Relaxed structures: InAs/In0.4375Ga0.5625As on InP(001)

Each layer is strained to the substrate's lattice, and an alloy is one quasirandom cell.

A superlattice of the two layers (As48Ga14In34), relaxed in r2SCAN:
96
Lattice="8.3226 0 0 0 8.3226 0 0 0 36.3224" pbc="T T T"
In 4.177 4.182 0.85
In 8.306 4.183 0.786
In 8.305 8.301 0.79
In 4.177 8.3 0.854
As 2.063 4.161 2.378
As 6.26 4.18 2.413
As 2.062 8.321 2.38
As 6.259 8.302 2.416
In 2.072 2.08 3.963
In 6.25 2.08 3.969
In 2.071 6.241 3.965
In 6.25 6.241 4.009
As 4.159 2.08 5.541
As 0.001 2.08 5.555
As 0.011 6.241 5.569
As 4.148 6.241 5.555
In 0.003 0.003 7.138
In 4.158 0.003 7.133
In 0.003 4.156 7.137
In 4.158 4.157 7.132
As 2.079 0 8.717
As 6.243 -0.001 8.712
As 2.079 4.159 8.716
As 6.243 4.16 8.711
In 2.073 2.081 10.294
In 6.25 2.081 10.293
In 2.073 6.24 10.295
In 6.249 6.24 10.294
As 0.001 2.082 11.887
As 4.16 2.081 11.853
As 0 6.239 11.893
As 4.161 6.24 11.859
In 4.158 0.003 13.427
In 4.158 4.157 13.431
In 0.004 0.003 13.474
In 0.004 4.157 13.482
As 2.106 0.003 15.036
As 6.217 0.014 15.021
As 6.216 4.147 15.03
As 2.108 4.158 15.044
In 2.133 2.076 16.628
In 6.19 2.076 16.627
In 2.135 6.246 16.617
In 6.193 6.246 16.577
As 0 2.078 18.12
As 8.306 6.244 18.08
As 4.162 2.071 18.31
As 4.187 6.251 18.27
Ga 4.177 4.178 19.645
In 8.299 4.178 19.653
Ga 4.177 8.303 19.686
In 8.301 8.304 19.661
As 2.184 4.246 21.069
As 6.129 4.159 21.143
As 2.167 8.236 21.109
As 6.15 0.004 21.181
Ga 6.182 2.1 22.541
Ga 2.134 6.223 22.518
Ga 6.19 6.225 22.522
In 2.126 2.098 22.568
As 8.32 6.157 23.821
As 8.204 2.177 23.941
As 4.165 6.241 23.953
As 4.272 2.079 24.075
Ga 8.278 4.205 25.34
Ga 4.191 4.198 25.363
Ga 4.202 8.284 25.371
In 8.286 8.29 25.364
As 2.084 4.165 26.659
As 2.192 0.004 26.752
As 6.223 4.27 26.779
As 6.133 8.221 26.872
In 2.153 2.11 28.291
In 6.186 2.108 28.297
In 2.141 6.219 28.285
Ga 6.184 6.222 28.289
As 8.218 6.238 29.639
As 0.009 2.083 29.762
As 4.272 6.218 29.856
As 4.17 2.099 29.979
Ga 4.207 4.198 31.311
In 8.286 4.202 31.264
Ga 4.205 8.282 31.278
In 8.286 8.28 31.255
As 2.171 4.275 32.684
As 2.176 8.207 32.668
As 6.16 4.164 32.811
As 6.153 8.319 32.795
In 2.114 2.076 34.119
Ga 2.126 6.244 34.141
Ga 6.198 2.077 34.172
Ga 6.207 6.244 34.171
As 8.231 2.077 35.55
As 0.01 6.245 35.473
As 4.244 2.078 35.636
As 4.158 6.243 35.56
